Relaxed structures: amorphous La65Zr27Hf8 oxide

A learned potential made each cell by melting and quenching, and DFT then relaxed it at 0 K.

A cell of the glass, with its volume free (Hf3La24O62Zr10), relaxed in r2SCAN+rVV10:
99
Lattice="11.6019 0 0 0 11.6019 0 0 0 11.6019" pbc="T T T"
La 4.27 1.531 0.149
O 6.276 3.061 0.382
O 0.42 4.185 0.391
O 10.179 0.16 0.744
O 3.516 4.42 0.91
O 7.401 11.422 0.851
O 9.43 3.041 0.988
Zr 5.412 5.025 1.213
O 5.809 7.063 1.167
O 7.734 5.187 1.314
O 9.192 9.26 1.316
La 0.07 2.074 1.436
La 0.031 9.501 1.473
O 1.852 8.008 1.555
La 5.571 10.253 1.688
O 10.503 6.471 1.963
La 1.493 5.642 2.078
La 8.243 7.274 2.192
Hf 8.82 11.272 2.239
O 4.806 0.783 2.283
Hf 7.882 3.419 2.295
O 1.573 3.286 2.779
O 1.464 10.804 2.81
O 8.312 1.486 2.977
O 5.95 3.982 2.994
O 3.413 6.373 3.315
O 10.477 10.605 3.276
La 2.797 8.751 3.687
O 7.847 10.056 3.654
O 11.378 1.706 3.816
O 8.779 4.204 3.898
O 4.86 9.694 3.969
La 4.823 2.112 4.11
O 8.65 7.442 4.444
Zr 0.515 11.45 4.447
O 1.158 5.271 4.566
Zr 1.201 3.094 4.7
O 11.351 8.421 4.802
Zr 9.594 9.346 4.785
La 9.355 2.045 5.048
La 10.473 5.926 4.999
O 3.266 3.62 5.181
Zr 3.207 5.725 5.182
O 1.846 1.232 5.424
O 6.891 2.489 5.354
O 1.749 10.065 5.383
O 10.323 11.283 5.642
La 6.95 4.877 5.679
O 5.18 6.391 5.709
La 6.411 9.41 5.663
O 2.497 7.577 5.813
O 11.157 3.498 5.965
O 4.714 1.331 6.41
O 8.76 9.134 6.615
O 8.897 5.25 6.756
Zr 0.915 8.694 6.772
La 3.143 11.227 6.813
O 11.202 7.155 7.081
O 6.928 11.244 7.103
Zr 6.629 1.62 7.229
O 8.695 1.801 7.308
O 3.053 5.294 7.336
O 4.746 9.54 7.324
La 3.42 2.991 7.75
O 5.943 3.692 7.759
La 4.355 7.269 7.826
O 0.611 10.459 7.784
La 9.551 11.029 7.899
La 10.175 3.398 8.275
La 9.065 7.164 8.321
La 1.034 5.859 8.447
O 2.015 8.039 8.439
O 6.702 7.192 8.631
O 3.052 0.661 8.794
O 1.341 3.52 9.012
O 6.208 1.525 9.412
O 10.463 5.499 9.355
O 9.887 9.13 9.446
La 5.671 10.585 9.422
O 10.463 1.332 9.463
La 0.988 0.285 9.796
Zr 6.224 3.638 9.819
O 8.049 11.026 9.757
O 8.265 3.644 9.861
O 4.037 3.334 9.986
O 4.613 8.188 10.003
O 1.983 5.984 10.589
O 5.692 5.374 10.733
Hf 6.324 7.296 10.661
La 8.495 1.44 10.92
Zr 2.175 3.928 10.871
O 8.399 7.321 10.938
La 2.515 8.316 10.86
Zr 8.67 9.496 10.967
O 1.037 10.041 11.111
O 6.667 9.25 11.162
O 4.384 10.875 11.386
O 1.914 1.898 11.504
La 9.838 5.178 11.584

A cell of the glass, with its volume free (Hf3La24O62Zr10), relaxed in r2SCAN+rVV10:
99
Lattice="11.5665 0 0 0 11.5665 0 0 0 11.5665" pbc="T T T"
Zr 10.191 4.972 0.232
La 8.755 1.6 0.271
O 0.68 4.497 0.321
O 8.106 5.287 0.255
O 4.541 10.642 0.326
O 1.042 1.585 0.494
Zr 3.285 9.081 0.931
O 3.904 1.709 1.017
O 1.908 7.542 1.04
La 8.655 8.387 1.143
Zr 5.575 0.723 1.296
O 10.937 9.481 1.289
O 10.495 6.635 1.412
O 2.014 10.615 1.428
Zr 0.004 11.364 1.383
O 9.678 3.474 1.796
O 6.794 2.254 1.909
O 3.291 4.963 1.884
O 9.685 0.353 2.214
La 2.155 2.961 2.184
O 7.257 10.084 2.274
La 7.756 4.419 2.478
O 4.359 8.567 2.526
O 7.607 6.893 2.791
La 5.012 6.17 2.915
La 0.943 6.593 2.92
O 0.662 0.934 3.103
O 5.089 0.025 3.187
O 9.533 8.958 3.675
Zr 5.786 9.699 3.691
Hf 8.7 10.829 3.668
La 10.291 2.086 3.819
O 0.542 4.293 3.812
La 2.617 11.451 3.881
O 3.297 2.223 4.229
O 5.934 4.484 4.236
O 3.073 6.29 4.215
O 1.657 8.875 4.198
O 8.07 1.142 4.278
Hf 8.951 7.144 4.322
O 9.026 5.027 4.458
La 6 2.046 4.605
O 10.957 6.896 4.729
O 5.455 7.773 4.669
Zr 3.347 8.13 4.997
O 7.236 10.102 5.02
O 10.113 11.32 5.063
O 4.245 10.033 5.169
Zr 10.963 4.896 5.45
La 3.184 4.267 5.691
La 11.425 9.472 5.689
O 10.699 2.903 5.991
O 8.171 7.486 6.047
O 1.67 11.263 6.124
O 5.932 0.748 6.457
La 7.109 5.045 6.537
O 7.754 2.89 6.6
O 1.115 5.174 6.551
La 8.267 0.194 6.848
O 3.492 7.628 6.849
La 6.032 8.536 6.897
La 0.857 1.761 7.105
O 4.929 4.507 7.072
La 3.987 0.133 7.206
O 3.024 2.423 7.242
O 9.967 5.447 7.264
O 10.319 10.226 7.625
O 0.108 7.809 7.702
O 7.468 9.862 8.147
La 9.328 3.3 8.348
Zr 0.215 5.851 8.306
La 9.188 8.106 8.343
O 6.946 6.884 8.382
O 4.543 9.741 8.405
O 9.517 0.981 8.743
O 0.23 3.734 8.659
La 2.553 8.526 8.74
La 4.777 3.215 8.998
O 7.283 4.245 9.099
O 0.796 1.048 9.296
O 4.504 0.934 9.371
Hf 10.836 11.036 9.437
O 1.623 6.544 9.606
O 10.384 6.181 10.04
O 1.109 10.025 10.015
Zr 6.9 5.927 10.21
O 9.89 9.324 10.194
La 6.089 9.969 10.174
O 2.676 3.301 10.305
Zr 0.674 2.905 10.47
O 5.13 5.204 10.586
O 10.118 3.211 10.677
La 2.787 0.488 10.836
O 3.807 8.193 10.781
O 7.193 7.933 10.973
La 0.074 8.081 11.136
O 10.483 0.222 11.281
O 6.908 0.332 11.344
La 2.951 5.597 11.253

A cell of the glass, with its volume free (Hf3La24O62Zr10), relaxed in r2SCAN+rVV10:
99
Lattice="11.4181 0 0 0 11.4181 0 0 0 11.4181" pbc="T T T"
O 3.484 3.592 0.175
O 0.731 6.963 0.239
O 9.319 6.488 0.31
O 0.79 0.695 0.479
La 1.433 4.729 0.57
O 9.488 1.05 0.653
O 7.079 0.146 0.966
Zr 7.752 2.107 0.964
La 8.933 10.04 0.994
O 1.87 9.189 1.053
O 10.878 3.616 1.166
O 8.012 4.238 1.245
Zr 2.468 11.173 1.343
La 6.209 7.529 1.42
O 5.783 2.307 1.613
O 2.917 6.719 1.628
Hf 4.08 3.132 2.025
Zr 9.422 5.474 2.037
O 4.287 10.389 2.01
Zr 0.813 7.693 2.158
O 2.884 1.517 2.32
La 11.052 1.547 2.309
O 4.998 4.969 2.453
O 11.373 5.875 2.521
O 10.749 8.914 2.557
O 7.201 9.261 2.62
O 2.353 4.197 2.928
O 7.888 6.505 2.919
La 6.029 0.209 3.103
O 7.97 2.084 3.088
O 1.356 10.961 3.249
Zr 3.459 5.89 3.447
O 9.79 11.312 3.409
La 6.962 4.282 3.709
O 4.818 7.349 3.934
O 9.421 4.478 4.021
O 1.75 7.171 4.025
La 3.45 9.249 4.094
O 4.641 2.597 4.174
Zr 11.137 10.166 4.331
La 0.264 4.454 4.424
La 2.613 1.271 4.631
O 0.212 2.129 4.609
La 7.916 8.39 4.611
O 7.203 10.892 4.935
O 4.395 11.129 4.999
La 8.792 1.361 5.223
O 10.292 8.443 5.179
O 4.118 5.169 5.447
O 1.496 9.511 5.524
O 6.979 6.388 5.769
O 6.806 3.41 5.992
O 10.515 11.238 6.03
Hf 0.616 7.672 6.102
O 4.855 8.841 6.116
Zr 4.777 3.157 6.168
Hf 5.087 6.825 6.168
O 2.486 2.945 6.272
O 0.095 5.685 6.438
Zr 6.02 10.726 6.644
O 2.488 7.19 6.807
O 9.598 2.895 7.024
La 8.754 5.08 7.04
O 5.072 1.344 7.072
La 0.303 1.704 7.145
O 7.446 9.114 7.051
O 7.742 0.342 7.344
La 3.022 9.379 7.704
La 2.201 4.976 7.762
O 11.338 8.458 7.759
La 9.476 10.081 7.807
O 1.959 0.078 8.042
O 4.288 3.779 8.135
O 4.987 6.633 8.137
La 7.096 2.21 8.485
O 5.197 10.181 8.528
O 7.215 4.549 8.77
O 8.668 6.767 8.844
O 10.568 0.62 8.89
O 1.296 2.998 9.042
La 3.427 1.638 9.109
La 6.677 7.978 9.124
O 1.901 8.719 9.615
O 10.243 4.773 9.721
La 10.758 7.237 9.781
O 5.574 1.541 10.035
La 4.887 4.935 10.054
O 2.662 5.883 10.054
La 0.685 10.679 10.055
La 10.617 2.512 10.329
O 10.108 9.453 10.265
O 8.279 2.898 10.501
Zr 8.329 5.058 10.471
O 3.137 11.324 10.847
O 6.606 6.146 10.923
La 5.437 10.725 10.943
O 4.647 8.174 10.975
Zr 2.747 7.725 11.094
O 7.211 9.069 11.142

A cell of the glass, with its volume free (Hf3La24O62Zr10), relaxed in r2SCAN+rVV10:
99
Lattice="11.6073 0 0 0 11.6073 0 0 0 11.6073" pbc="T T T"
O 7.736 1.596 0.041
Hf 6.88 11.135 0.072
O 1.269 6.118 0.258
La 5.02 2.392 0.821
O 3.289 3.937 0.84
O 11.078 8.854 0.849
O 8.587 7.393 1
La 2.036 8.174 1.04
O 8.603 10.657 1.136
O 2.552 10.631 1.247
La 8.888 3.315 1.293
La 6.123 7.656 1.344
La 1.125 3.964 1.456
La 0.225 11.31 1.561
O 10.519 5.178 1.714
O 6.061 0.119 1.853
O 6.658 3.759 1.887
Zr 9.303 8.899 2.017
O 0.931 1.693 2.406
O 3.939 8.365 2.693
O 9.84 1.792 2.948
O 7.388 9.127 2.916
La 4.273 10.96 3.031
O 4.015 1.632 3.075
O 6.443 6.479 3.202
La 8.141 0.061 3.252
O 10.214 10.399 3.288
O 1.192 8.342 3.551
Zr 6.452 4.6 3.749
Zr 10.316 5.606 3.722
O 9.767 7.603 3.725
O 0.293 4.165 3.768
O 8.688 4.48 3.828
Zr 11.53 2.144 4.099
O 4.467 4.552 4.258
Zr 2.992 8.078 4.475
Zr 3.999 2.658 4.804
O 6.352 2.679 4.81
O 6.35 11.009 4.847
La 7.155 7.944 4.882
La 11.134 9.21 5.015
O 1.927 2.301 5.116
O 2.916 9.998 5.226
O 11.49 0.287 5.362
O 4.859 8 5.562
O 6.896 5.517 5.725
O 10.739 5.741 5.738
O 2.429 6.586 5.716
O 8.615 1.21 5.863
O 4.451 1.003 6.042
O 10.801 2.864 5.96
Zr 6.586 1.026 6.053
La 8.504 3.749 6.209
La 2.063 0.289 6.401
La 1.238 4.431 6.428
O 8.813 8.875 6.393
La 4.538 5.737 6.602
O 3.67 3.533 6.766
La 4.837 9.977 6.943
Hf 10.42 1.077 6.957
O 0.131 8.774 7.355
La 9.907 7.03 7.506
O 6.689 2.579 7.695
O 6.672 11.358 7.696
O 9.525 11.223 7.979
O 6.459 8.559 8.101
O 0.453 0.541 8.183
O 8.934 4.955 8.154
Zr 8.091 9.745 8.207
O 2.476 5.569 8.282
O 3.404 11.523 8.259
O 9.781 2.378 8.483
O 0.656 3.361 8.48
La 1.823 7.693 8.481
La 4.436 2.081 8.575
O 5.139 6.092 8.842
O 3.845 8.881 8.765
O 11.25 6.032 9.187
O 9.38 8.506 9.244
La 7.903 1.319 9.338
Hf 10.512 4.144 9.34
La 11.067 10.131 9.606
La 7.007 4.894 9.676
Zr 0.818 1.811 9.848
Zr 5.382 7.89 9.776
O 7.999 10.733 10.037
O 2.695 1.701 10.324
O 5.193 3.578 10.287
O 1.472 9.173 10.315
La 3.286 5.176 10.491
La 3.423 10.746 10.485
O 5.424 0.617 10.585
O 9.11 4.509 10.81
O 6.71 6.78 10.834
O 11.581 0.328 10.984
O 11.488 3.245 11.016
O 3.914 7.322 11.209
O 5.642 9.52 11.285
La 10.465 6.671 11.466

A cell of the glass, with its volume free (Hf3La24O62Zr10), relaxed in r2SCAN+rVV10:
99
Lattice="11.5951 0 0 0 11.5951 0 0 0 11.5951" pbc="T T T"
Zr 11.358 4.969 0.069
O 0.077 8.662 0.13
Zr 2.029 2.456 0.24
O 1.586 6.355 0.511
O 3.729 8.529 0.475
La 0.046 11.061 0.454
O 3.803 3.377 0.695
O 7.515 8.686 0.705
O 6.627 1.972 0.776
La 7.513 4.235 0.815
La 7.533 11.08 0.84
O 10.295 6.367 0.996
O 5.895 6.169 1.291
O 0.643 3.62 1.411
O 4.786 11.03 1.455
La 3.733 5.448 1.801
O 2.224 1.719 2.245
O 1.617 10.293 2.183
La 4.832 1.748 2.424
La 0.279 7.552 2.372
O 11.236 0.668 2.509
La 7.497 7.316 2.748
La 3.773 9.281 2.805
O 8.242 4.87 2.949
O 5.42 3.995 3.098
O 2.841 7.166 3.15
Zr 1.203 3.4 3.35
O 9.65 7.77 3.316
Zr 1.386 0.182 3.548
O 8.203 10.802 3.46
O 0.359 5.306 3.573
O 5.954 8.834 3.681
O 2.842 4.257 4.009
La 9.621 1.333 4.174
O 5.234 0.116 4.278
O 7.394 2.241 4.254
Zr 6.892 4.134 4.365
O 0.477 8.369 4.599
O 2.656 10.299 4.659
Zr 6.648 10.343 4.71
O 2.826 1.364 4.828
O 0.198 2.518 4.808
La 9.943 5.547 4.773
La 9.896 9.465 4.89
O 0.063 11.135 4.946
O 7.417 6.217 5.158
La 1.997 6.283 5.163
O 9.497 3.401 5.625
Zr 3.896 11.509 5.911
Hf 1.183 9.731 6.039
O 7.814 9.313 6.062
O 9.051 0.39 6.192
La 3.723 3.247 6.201
O 9.802 7.416 6.157
O 6.078 3.792 6.265
O 5.324 10.136 6.473
O 0.117 5.222 6.64
Zr 7.871 7.373 6.847
O 1.77 7.945 6.766
Zr 11.382 3.088 6.872
O 3.608 5.673 6.898
La 7.869 2.345 7.058
O 11.151 9.65 7.264
O 2.535 10.62 7.3
O 4.249 1.219 7.388
O 1.764 3.138 7.514
O 11.591 1.156 7.668
O 8.359 5.659 7.84
La 11.263 7.289 7.925
O 6.126 7.585 7.895
La 3.771 8.153 7.897
O 9.879 3.21 8.277
La 5.848 5.177 8.279
La 9.922 11.368 8.298
La 6.686 10.102 8.464
O 7.581 0.627 8.576
La 2.066 0.952 8.713
O 8.687 8.627 8.74
O 4.308 3.546 8.892
La 2.463 5.001 9.039
O 1.753 7.417 9.298
O 7.266 3.534 9.394
Hf 9.037 4.634 9.463
O 4.676 9.339 9.628
O 10.685 5.913 9.831
O 4.309 6.346 9.752
La 5.673 1.906 10.043
O 1.277 3.854 10.566
O 7.738 5.969 10.622
O 2.1 10.171 10.63
O 6.057 11.176 10.642
O 3.543 0.999 10.789
O 0.849 1.156 10.796
La 5.837 7.503 10.96
La 9.406 8.035 10.99
Hf 1.924 8.155 11.085
Zr 4.069 10.616 11.178
O 9.443 10.617 11.165
O 9.622 3.899 11.333

A cell of the glass, with its volume free (Hf3La24O62Zr10), relaxed in r2SCAN+rVV10:
99
Lattice="11.4749 0 0 0 11.4749 0 0 0 11.4749" pbc="T T T"
O 4.578 8.574 0.148
O 0.098 11.071 0.178
O 7.144 3.743 0.251
La 2.516 7.626 0.355
La 9.336 6.749 0.525
O 6.282 0.831 0.601
O 3.041 1.1 0.572
O 1.495 5.389 0.956
O 0.46 2.317 1.239
La 9.764 3.116 1.234
O 6.999 6.881 1.156
La 4.875 10.517 1.396
Zr 6.01 5.083 1.496
La 9.517 10.324 1.538
Zr 1.23 0.482 1.684
O 4.818 3.358 1.727
La 2.472 3.478 1.747
O 2.398 10.145 1.695
O 7.129 9.541 1.935
O 8.874 1.099 2.203
O 9.918 5.274 2.169
O 10.246 8.315 2.346
O 7.381 4.074 2.709
O 2.11 7.621 2.72
La 6.601 1.921 2.83
La 0.414 6.122 2.995
Zr 6.485 7.948 2.989
O 5.304 6.144 3.143
O 0.248 10.919 3.187
O 2.293 1.547 3.296
O 4.705 9.013 3.272
Zr 1.737 9.401 3.468
O 5.038 0.187 3.655
O 8.235 7.103 3.805
O 2.05 4.585 3.919
O 10.501 3.267 3.969
Hf 9.631 8.442 4.313
La 9.769 1.132 4.399
La 8.614 4.795 4.38
O 9.089 10.304 4.531
O 0.245 8.306 4.575
Zr 3.73 1.51 4.72
O 4.86 3.109 4.782
O 7.81 2.327 5.028
La 3.878 5.498 5.028
O 6.695 8.837 4.998
Hf 4.871 9.977 5.044
O 2.795 10.318 4.976
O 10.669 5.728 5.492
La 0.593 3.662 5.606
O 4.301 7.829 5.824
O 4.863 0.494 6.158
O 6.847 5.714 6.224
O 11.03 1.45 6.31
O 2.409 1.97 6.261
O 9.636 8.188 6.327
O 1.973 6.424 6.372
Zr 0.226 7.316 6.469
Zr 6.121 7.562 6.675
La 1.267 11.25 6.668
La 6.414 2.882 6.862
La 8.224 10.16 6.888
O 5.625 9.678 7.047
O 0.784 9.078 7.387
O 3.873 4.173 7.46
La 8.906 6.197 7.708
O 8.647 3.747 7.934
La 2.995 8.186 8.017
O 7.576 8.192 8.007
O 3.148 10.531 8.03
O 6.95 0.742 8.058
O 0.732 3.662 8.092
Hf 5.076 11.295 8.125
Zr 2.579 2.726 8.256
O 11.051 6.766 8.367
La 10.414 1.93 8.535
O 5.132 6.959 8.46
O 9.655 11.02 8.527
O 1.198 1.054 8.718
O 4.055 1.4 9.012
O 6.046 3.776 9.16
Zr 4.331 5.213 9.291
O 2.705 6.429 9.583
La 11.003 9.055 9.647
O 5.742 10.422 9.85
O 7.988 6.083 9.884
O 2.953 3.712 10.036
Zr 8.009 4.009 9.952
O 1.85 9.07 10.048
La 0.669 5.246 10.054
La 2.363 11.245 10.221
O 8.851 2.067 10.324
La 7.808 11.469 10.263
La 6.416 7.971 10.407
O 9.984 4.519 10.748
La 5.032 2.429 11.007
O 8.848 9.27 10.952
O 11.393 7.321 11.116
O 4.952 5.492 11.204
